Relaxed point defects in BaCd2Ca7O10 (R-3m)

Each is one defect in a periodic cell, named by the atoms that it adds and removes. Nearby atoms may have rearranged, and its site needn't be the most stable one. Unless it was free, the lattice is the bulk crystal's, which may come from another functional.

Na in place of one Ca atom (Ba16Ca111Cd32NaO160, charge -1), relaxed in r2SCAN:
320
Lattice="-13.7376 0 0 -6.8688 -11.8971 0 -6.8688 3.9657 27.862" pbc="T T T"
Ba -15.455 -8.92 0.014
Ba -12.02 -8.921 0.014
Ba -8.582 -8.92 0.002
Ba -5.151 -8.921 0.003
Ba -17.169 -5.952 0.014
Ba -6.868 -5.951 0.021
Ba -13.738 -5.95 0.015
Ba -10.3 -5.95 0.012
Ba -15.452 -2.972 0.004
Ba -12.017 -2.971 0.003
Ba -8.585 -2.972 0.021
Ba -5.152 -2.971 0.023
Ba -13.735 0 0.014
Ba -10.301 -0.003 0.003
Ba -6.867 -0.001 0.013
Ba -3.433 0 0.004
O -17.172 -9.917 1.719
O -13.739 -9.911 1.726
O -10.3 -9.913 1.722
O -6.868 -9.914 1.725
O -15.452 -6.944 1.725
O -12.022 -6.941 1.727
O -8.595 -6.943 1.713
O -5.141 -6.944 1.712
O -13.734 -3.964 1.719
O -10.309 -3.973 1.711
O -6.868 -3.967 1.712
O -3.427 -3.975 1.71
O -12.018 -0.991 1.724
O -8.585 -0.982 1.711
O -5.154 -0.981 1.709
O -1.715 -0.991 1.724
Cd -6.868 -7.933 3.046
Cd -10.304 -1.984 3.046
Cd -3.434 -1.983 3.043
Cd -18.884 -10.905 3.053
Cd -15.455 -10.915 3.053
Cd -12.021 -10.915 3.051
Cd -8.589 -10.905 3.054
Cd -17.178 -7.93 3.052
Cd -13.738 -7.932 3.054
Cd -10.297 -7.928 3.054
Cd -15.46 -4.954 3.05
Cd -12.012 -4.953 3.054
Cd -8.559 -4.941 3.084
Cd -5.178 -4.942 3.085
Cd -13.736 -1.989 3.053
Cd -6.869 -2.013 3.081
O -6.87 -6 4.335
O -8.63 -2.949 4.334
O -5.109 -2.95 4.333
O -18.883 -8.929 4.387
O -15.453 -8.924 4.384
O -12.023 -8.924 4.383
O -8.593 -8.929 4.388
O -17.17 -5.951 4.382
O -13.738 -5.952 4.385
O -10.305 -5.951 4.385
O -15.449 -2.98 4.385
O -12.028 -2.98 4.389
O -13.737 -0.002 4.385
O -10.304 0.005 4.388
O -6.87 0.001 4.383
O -3.435 0.007 4.386
Ca -20.606 -9.909 5.695
Ca -17.17 -9.914 5.701
Ca -13.737 -9.921 5.701
Ca -10.307 -9.916 5.7
Ca -18.906 -6.907 5.697
Ca -15.46 -6.939 5.699
Ca -12.017 -6.941 5.7
Ca -8.57 -6.907 5.698
Ca -17.211 -3.969 5.698
Ca -13.74 -3.969 5.7
Ca -10.264 -3.969 5.699
Na -6.871 -3.967 5.69
Ca -15.461 -0.997 5.693
Ca -12.015 -0.996 5.695
Ca -8.564 -1.025 5.699
Ca -5.174 -1.023 5.698
O -20.608 -7.931 7.073
O -17.168 -7.938 7.078
O -13.739 -7.933 7.077
O -10.308 -7.94 7.076
O -18.829 -4.995 7.118
O -15.448 -4.961 7.077
O -12.029 -4.96 7.075
O -8.647 -4.994 7.119
O -17.174 -1.985 7.073
O -13.739 -1.983 7.078
O -10.303 -1.984 7.076
O -6.869 -1.913 7.119
O -15.454 0.989 7.075
O -12.022 0.989 7.078
O -8.589 0.997 7.078
O -5.149 0.998 7.078
Ca -18.89 -8.917 8.436
Ca -15.456 -8.925 8.441
Ca -12.021 -8.924 8.441
Ca -8.587 -8.918 8.438
Ca -10.306 -5.952 8.444
Ca -17.173 -5.95 8.443
Ca -13.738 -5.949 8.442
Ca -6.868 -5.922 8.401
Ca -15.463 -2.98 8.435
Ca -12.016 -2.981 8.437
Ca -8.561 -2.991 8.399
Ca -5.175 -2.99 8.398
Ca -13.74 0 8.436
Ca -10.297 -0.002 8.438
Ca -6.868 0 8.443
Ca -3.441 -0.004 8.437
O -20.606 -9.917 9.821
O -17.174 -9.914 9.823
O -13.74 -9.909 9.831
O -10.304 -9.916 9.824
O -18.889 -6.948 9.83
O -15.451 -6.945 9.83
O -12.028 -6.946 9.831
O -8.586 -6.948 9.829
O -17.168 -3.963 9.83
O -13.741 -3.966 9.823
O -10.308 -3.962 9.829
O -6.868 -3.965 9.818
O -15.455 -0.994 9.82
O -12.022 -0.993 9.819
O -8.592 -0.991 9.827
O -5.147 -0.992 9.829
Ca -20.607 -7.927 11.175
Ca -17.174 -7.932 11.186
Ca -13.739 -7.933 11.186
Ca -10.302 -7.932 11.185
Ca -18.891 -4.959 11.173
Ca -15.457 -4.959 11.185
Ca -12.021 -4.957 11.182
Ca -8.586 -4.959 11.172
Ca -17.177 -1.986 11.176
Ca -13.739 -1.984 11.181
Ca -10.298 -1.984 11.176
Ca -6.87 -1.982 11.174
Ca -15.456 0.99 11.179
Ca -12.02 0.99 11.179
Ca -8.588 0.987 11.183
Ca -5.153 0.987 11.183
O -22.323 -8.927 12.566
O -18.89 -8.927 12.566
O -15.458 -8.927 12.568
O -12.021 -8.926 12.569
O -20.607 -5.949 12.564
O -17.174 -5.95 12.567
O -13.738 -5.948 12.57
O -10.305 -5.948 12.566
O -18.891 -2.977 12.562
O -15.454 -2.976 12.566
O -12.023 -2.975 12.565
O -8.586 -2.977 12.564
O -17.171 0.001 12.566
O -13.738 0 12.563
O -10.307 0.002 12.567
O -6.871 0 12.567
Ca -18.891 -6.942 13.924
Ca -15.456 -6.943 13.927
Ca -12.02 -6.943 13.928
Ca -8.586 -6.941 13.924
Ca -17.174 -3.966 13.925
Ca -13.737 -3.964 13.928
Ca -10.303 -3.965 13.926
Ca -6.869 -3.966 13.922
Ca -15.455 -0.993 13.924
Ca -12.02 -0.994 13.925
Ca -8.587 -0.993 13.924
Ca -5.153 -0.993 13.923
Ca -13.738 1.983 13.926
Ca -10.304 1.983 13.928
Ca -6.87 1.983 13.93
Ca -3.434 1.983 13.927
O -20.607 -7.932 15.304
O -17.174 -7.932 15.306
O -13.738 -7.931 15.307
O -10.303 -7.931 15.306
O -18.89 -4.959 15.303
O -15.456 -4.959 15.304
O -12.02 -4.959 15.305
O -8.586 -4.958 15.302
O -17.173 -1.983 15.303
O -13.738 -1.982 15.306
O -10.303 -1.982 15.304
O -6.87 -1.983 15.303
O -15.454 0.99 15.305
O -12.021 0.99 15.304
O -8.587 0.989 15.305
O -5.152 0.99 15.304
Ca -22.323 -8.923 16.671
Ca -18.89 -8.924 16.671
Ca -15.455 -8.924 16.671
Ca -12.02 -8.924 16.672
Ca -20.607 -5.949 16.67
Ca -17.172 -5.948 16.671
Ca -13.738 -5.948 16.673
Ca -10.302 -5.948 16.671
Ca -18.89 -2.974 16.669
Ca -15.455 -2.975 16.67
Ca -12.02 -2.975 16.67
Ca -8.586 -2.975 16.67
Ca -17.172 0 16.671
Ca -13.737 0.001 16.671
Ca -10.304 0 16.673
Ca -6.869 -0.001 16.671
O -22.323 -6.94 18.045
O -18.889 -6.94 18.043
O -15.455 -6.94 18.044
O -12.02 -6.94 18.044
O -20.606 -3.966 18.043
O -17.172 -3.966 18.044
O -13.737 -3.964 18.045
O -10.303 -3.965 18.045
O -18.889 -0.992 18.043
O -15.454 -0.992 18.044
O -12.021 -0.992 18.044
O -8.586 -0.992 18.044
O -17.171 1.983 18.044
O -13.738 1.984 18.045
O -10.303 1.983 18.045
O -6.869 1.983 18.044
Ca -24.039 -7.931 19.417
Ca -20.605 -7.931 19.417
Ca -17.172 -7.931 19.416
Ca -13.737 -7.931 19.416
Ca -22.323 -4.956 19.416
Ca -18.889 -4.956 19.416
Ca -15.454 -4.956 19.416
Ca -12.02 -4.956 19.417
Ca -20.605 -1.983 19.415
Ca -17.171 -1.982 19.416
Ca -13.737 -1.982 19.418
Ca -10.302 -1.982 19.417
Ca -18.888 0.991 19.416
Ca -15.454 0.992 19.416
Ca -12.019 0.992 19.416
Ca -8.585 0.991 19.416
O -22.321 -8.922 20.785
O -18.888 -8.922 20.785
O -15.454 -8.922 20.784
O -12.019 -8.922 20.784
O -20.605 -5.948 20.785
O -17.171 -5.947 20.785
O -13.736 -5.947 20.785
O -10.302 -5.947 20.785
O -18.887 -2.973 20.786
O -15.454 -2.973 20.786
O -12.02 -2.973 20.785
O -8.585 -2.973 20.785
O -17.17 0.001 20.786
O -13.736 0.002 20.785
O -10.302 0.002 20.785
O -6.868 0 20.784
Ca -22.322 -6.939 22.164
Ca -18.888 -6.939 22.164
Ca -15.453 -6.939 22.162
Ca -12.019 -6.939 22.163
Ca -20.605 -3.964 22.163
Ca -17.17 -3.964 22.165
Ca -13.736 -3.964 22.164
Ca -10.301 -3.964 22.164
Ca -18.887 -0.99 22.164
Ca -15.452 -0.99 22.165
Ca -12.019 -0.99 22.164
Ca -8.585 -0.99 22.163
Ca -17.17 1.985 22.164
Ca -13.735 1.984 22.165
Ca -10.302 1.984 22.163
Ca -6.867 1.984 22.161
O -24.038 -7.929 23.472
O -20.604 -7.929 23.471
O -17.169 -7.93 23.471
O -13.736 -7.93 23.468
O -22.321 -4.955 23.471
O -18.889 -4.955 23.471
O -15.452 -4.956 23.472
O -12.017 -4.955 23.471
O -20.605 -1.982 23.471
O -17.17 -1.98 23.472
O -13.734 -1.981 23.472
O -10.301 -1.981 23.471
O -18.888 0.994 23.471
O -15.452 0.994 23.471
O -12.017 0.993 23.471
O -8.583 0.993 23.47
Cd -24.039 -5.947 24.82
Cd -20.606 -5.947 24.822
Cd -17.171 -5.948 24.818
Cd -13.735 -5.949 24.818
Cd -22.323 -2.973 24.822
Cd -18.889 -2.973 24.821
Cd -15.452 -2.97 24.822
Cd -12.018 -2.971 24.821
Cd -20.605 0.002 24.819
Cd -17.169 0.002 24.821
Cd -13.735 0.002 24.825
Cd -10.303 0.001 24.819
Cd -18.888 2.977 24.819
Cd -15.451 2.975 24.822
Cd -12.021 2.975 24.821
Cd -8.584 2.975 24.818
O -25.758 -6.941 26.131
O -22.325 -6.937 26.131
O -18.886 -6.937 26.128
O -15.449 -6.941 26.127
O -24.038 -3.967 26.13
O -20.606 -3.965 26.134
O -17.171 -3.968 26.127
O -13.734 -3.964 26.128
O -22.32 -0.989 26.128
O -18.89 -0.989 26.128
O -15.453 -0.989 26.13
O -12.017 -0.989 26.131
O -20.605 1.988 26.129
O -17.169 1.984 26.13
O -13.735 1.984 26.132
O -10.303 1.982 26.128

Na in place of one Ca atom (Ba16Ca111Cd32NaO160, charge +1), loosely relaxed in r2SCAN:
320
Lattice="-13.7376 0 0 -6.8688 -11.8971 0 -6.8688 3.9657 27.862" pbc="T T T"
Ba -8.583 -8.922 0.003
Ba -13.742 -5.946 0.025
Ba -8.572 -2.997 0.041
Ba -5.162 -2.968 0.019
Ba -6.832 -0.008 0.034
O -17.163 -9.924 1.728
O -13.733 -9.9 1.713
O -10.312 -9.919 1.712
O -6.865 -9.914 1.729
O -5.141 -6.976 1.659
O -15.483 -6.924 1.744
O -12.037 -6.938 1.729
O -8.596 -6.93 1.708
O -10.321 -3.984 1.696
O -13.771 -3.947 1.737
O -12.007 -0.994 1.728
O -8.569 -0.983 1.706
O -1.682 -0.977 1.662
O -6.811 -3.953 1.837
O -3.49 -3.939 1.805
O -5.132 -1.054 1.875
Cd -18.874 -10.908 3.04
Cd -15.456 -10.89 3.033
Cd -12.022 -10.86 3.022
Cd -8.556 -10.874 3.027
Cd -17.176 -7.956 3.036
Cd -6.881 -7.964 3.029
Cd -13.75 -7.914 3.041
Cd -10.311 -7.916 3.028
Cd -5.189 -5.113 2.999
Cd -12.036 -4.949 3.038
Cd -13.715 -1.975 3.031
Cd -10.335 -1.99 3.018
Cd -3.3 -1.902 2.974
Cd -8.594 -4.964 3.059
Cd -15.489 -4.94 3.056
Cd -6.933 -1.982 3.126
O -6.869 -6.044 4.316
O -8.692 -2.961 4.307
O -3.365 0.035 4.345
O -18.869 -8.929 4.38
O -15.466 -8.896 4.385
O -12.019 -8.913 4.387
O -8.588 -8.923 4.383
O -10.319 -5.954 4.38
O -17.244 -5.879 4.386
O -13.772 -5.933 4.383
O -12.066 -2.979 4.388
O -15.564 -2.946 4.389
O -13.723 -0.009 4.373
O -10.288 0.003 4.387
O -6.858 0.053 4.375
O -5.812 -2.688 5.36
Ca -8.581 -1.017 5.618
Ca -20.592 -9.913 5.694
Ca -17.168 -9.917 5.702
Ca -13.76 -9.865 5.694
Ca -10.267 -9.841 5.702
Ca -18.906 -6.933 5.72
Ca -15.487 -6.916 5.697
Ca -12.043 -6.919 5.694
Ca -8.6 -6.944 5.701
Na -7.118 -4.286 5.717
Ca -13.772 -3.958 5.695
Ca -10.317 -3.977 5.689
Ca -15.419 -0.977 5.714
Ca -12.008 -0.994 5.693
Ca -5.003 -0.695 5.702
Ca -17.261 -3.95 5.774
O -6.584 -2.176 6.613
O -12.021 -10.833 7.112
O -17.162 -7.952 7.072
O -20.613 -7.942 7.07
O -13.758 -7.911 7.069
O -10.314 -7.932 7.073
O -8.691 -5.022 7.134
O -15.495 -4.93 7.059
O -12.058 -4.949 7.066
O -13.726 -1.977 7.069
O -10.254 -1.996 7.057
O -17.135 -1.933 7.084
O -8.543 0.95 7.063
O -15.45 1.005 7.07
O -12.012 0.986 7.067
O -18.828 -5.05 7.155
Ca -15.462 -8.912 8.445
Ca -6.867 -5.957 8.435
Ca -13.752 -5.94 8.442
Ca -8.649 -3.069 8.448
Ca -12.032 -2.977 8.438
Ca -5.111 -3.028 8.395
Ca -10.281 -0.012 8.428
Ca -18.882 -8.928 8.451
Ca -12.016 -8.887 8.459
Ca -8.576 -8.918 8.461
Ca -17.17 -5.975 8.467
Ca -10.33 -5.972 8.455
Ca -15.447 -2.962 8.452
Ca -13.721 0.006 8.451
Ca -3.404 0.016 8.478
Ca -6.848 0.105 8.492
O -8.542 -1.018 9.739
O -20.599 -9.919 9.814
O -17.157 -9.926 9.809
O -13.736 -9.92 9.812
O -10.303 -9.908 9.826
O -18.889 -6.957 9.835
O -15.445 -6.951 9.825
O -12.038 -6.936 9.829
O -8.589 -6.948 9.832
O -17.169 -3.958 9.808
O -13.735 -3.963 9.813
O -10.299 -3.961 9.808
O -6.87 -3.948 9.761
O -15.446 -0.985 9.821
O -12.004 -0.997 9.805
O -5.168 -0.999 9.76
Ca -20.6 -7.935 11.194
Ca -17.172 -7.94 11.199
Ca -13.739 -7.93 11.2
Ca -10.298 -7.933 11.202
Ca -18.883 -4.963 11.183
Ca -15.455 -4.957 11.193
Ca -12.021 -4.956 11.196
Ca -8.583 -4.971 11.196
Ca -17.171 -1.989 11.184
Ca -13.731 -1.98 11.191
Ca -10.3 -1.985 11.187
Ca -6.863 -1.989 11.158
Ca -15.444 0.994 11.199
Ca -12.011 0.988 11.187
Ca -8.588 0.992 11.199
Ca -5.141 0.996 11.206
O -18.888 -2.976 12.542
O -8.58 -2.975 12.541
O -10.29 -0.009 12.545
O -6.866 -0.005 12.542
O -22.32 -8.926 12.567
O -18.882 -8.931 12.564
O -15.452 -8.933 12.559
O -12.019 -8.927 12.561
O -17.169 -5.951 12.554
O -20.602 -5.942 12.552
O -13.736 -5.948 12.559
O -10.299 -5.947 12.558
O -15.451 -2.974 12.554
O -12.012 -2.971 12.553
O -17.174 -0.005 12.55
O -13.729 -0.002 12.557
Ca -22.318 -6.942 13.936
Ca -18.885 -6.942 13.933
Ca -15.452 -6.943 13.937
Ca -12.017 -6.941 13.937
Ca -20.603 -3.964 13.928
Ca -17.17 -3.968 13.928
Ca -13.733 -3.967 13.935
Ca -10.297 -3.966 13.931
Ca -15.451 -0.993 13.931
Ca -12.014 -0.992 13.934
Ca -8.577 -0.997 13.929
Ca -5.152 -0.996 13.928
Ca -17.167 1.98 13.938
Ca -13.731 1.98 13.936
Ca -10.3 1.978 13.938
Ca -6.866 1.977 13.935
O -20.602 -7.931 15.3
O -17.168 -7.935 15.3
O -13.733 -7.936 15.299
O -10.298 -7.933 15.3
O -18.886 -4.957 15.296
O -15.453 -4.958 15.297
O -12.014 -4.957 15.298
O -8.581 -4.957 15.297
O -17.169 -1.986 15.294
O -13.732 -1.984 15.298
O -10.296 -1.985 15.297
O -6.864 -1.985 15.296
O -15.453 0.988 15.3
O -12.014 0.988 15.301
O -8.58 0.986 15.3
O -5.148 0.987 15.299
Ca -22.318 -8.925 16.675
Ca -18.886 -8.925 16.675
Ca -15.45 -8.926 16.674
Ca -12.015 -8.926 16.674
Ca -17.168 -5.95 16.672
Ca -13.733 -5.95 16.67
Ca -10.297 -5.95 16.673
Ca -20.602 -5.948 16.673
Ca -18.886 -2.975 16.671
Ca -15.451 -2.975 16.671
Ca -12.015 -2.976 16.673
Ca -8.58 -2.976 16.674
Ca -17.17 -0.004 16.673
Ca -13.733 -0.001 16.673
Ca -10.297 -0.003 16.673
Ca -6.863 -0.003 16.674
O -22.319 -6.941 18.043
O -18.884 -6.94 18.042
O -15.45 -6.94 18.042
O -12.016 -6.941 18.042
O -20.6 -3.967 18.044
O -17.168 -3.967 18.041
O -13.734 -3.968 18.042
O -10.298 -3.968 18.043
O -18.884 -0.995 18.043
O -15.45 -0.994 18.042
O -12.017 -0.994 18.043
O -8.581 -0.993 18.043
O -17.167 1.98 18.043
O -13.733 1.981 18.043
O -10.299 1.982 18.043
O -6.863 1.981 18.043
Ca -24.036 -7.934 19.414
Ca -20.601 -7.934 19.414
Ca -17.168 -7.933 19.413
Ca -13.732 -7.933 19.413
Ca -22.318 -4.959 19.416
Ca -18.884 -4.959 19.416
Ca -15.451 -4.958 19.413
Ca -12.015 -4.959 19.414
Ca -20.602 -1.984 19.415
Ca -17.167 -1.984 19.415
Ca -13.734 -1.984 19.414
Ca -10.298 -1.984 19.413
Ca -18.884 0.989 19.415
Ca -15.449 0.99 19.415
Ca -12.017 0.99 19.414
Ca -8.581 0.99 19.414
O -22.319 -8.924 20.788
O -18.883 -8.923 20.788
O -15.45 -8.924 20.786
O -12.015 -8.924 20.79
O -20.601 -5.951 20.789
O -17.166 -5.95 20.788
O -10.298 -5.951 20.79
O -13.732 -5.95 20.788
O -18.884 -2.976 20.787
O -15.45 -2.976 20.789
O -12.016 -2.975 20.788
O -8.583 -2.976 20.788
O -17.166 0 20.789
O -13.733 -0.002 20.788
O -10.3 0 20.787
O -6.864 0.001 20.788
Ca -22.315 -6.945 22.159
Ca -18.885 -6.942 22.16
Ca -15.45 -6.944 22.155
Ca -12.014 -6.942 22.161
Ca -20.602 -3.968 22.156
Ca -17.168 -3.967 22.158
Ca -13.731 -3.965 22.156
Ca -10.299 -3.965 22.158
Ca -18.884 -0.991 22.155
Ca -15.45 -0.991 22.16
Ca -12.017 -0.99 22.158
Ca -8.583 -0.991 22.156
Ca -17.163 1.981 22.159
Ca -13.733 1.982 22.157
Ca -10.3 1.982 22.157
Ca -6.867 1.982 22.157
O -24.025 -7.937 23.483
O -20.601 -7.935 23.481
O -17.166 -7.934 23.481
O -13.737 -7.933 23.473
O -22.321 -4.962 23.486
O -18.887 -4.957 23.474
O -15.443 -4.962 23.477
O -12.015 -4.953 23.474
O -20.602 -1.984 23.464
O -17.169 -1.981 23.473
O -13.731 -1.983 23.482
O -10.302 -1.981 23.478
O -18.884 0.996 23.484
O -15.447 0.992 23.479
O -12.018 0.993 23.481
O -8.585 0.993 23.477
Cd -20.601 -5.952 24.815
Cd -24.027 -5.949 24.804
Cd -17.165 -5.949 24.801
Cd -13.734 -5.949 24.801
Cd -22.315 -2.97 24.807
Cd -18.891 -2.971 24.801
Cd -15.452 -2.974 24.802
Cd -12.017 -2.97 24.807
Cd -20.605 -0.008 24.803
Cd -17.165 -0.001 24.813
Cd -13.739 0.007 24.815
Cd -10.307 0.002 24.804
Cd -18.881 2.966 24.802
Cd -15.442 2.967 24.827
Cd -12.026 2.972 24.812
Cd -8.585 2.973 24.804
O -25.738 -6.951 26.084
O -18.884 -6.936 26.126
O -24.044 -3.951 26.14
O -20.607 -3.951 26.134
O -17.158 -3.976 26.113
O -13.731 -3.957 26.146
O -22.317 -0.994 26.119
O -18.903 -0.996 26.131
O -15.458 -0.99 26.128
O -20.623 1.983 26.139
O -15.457 -6.952 26.155
O -22.289 -6.947 26.171
O -12.021 -0.974 26.156
O -17.154 1.962 26.162
O -13.737 1.982 26.159
O -10.318 1.978 26.152
Ba -27.441 -7.922 27.835
Ba -17.182 -7.927 27.832
Ba -25.75 -4.985 27.831
Ba -18.888 -4.941 27.822
Ba -17.183 -1.991 27.832
Ba -13.751 -1.976 27.841
Ba -10.298 -1.968 27.838
Ba -18.896 0.988 27.845
Ba -8.595 0.978 27.821
Ba -17.162 3.96 27.842
Ba -22.324 -4.949 27.858
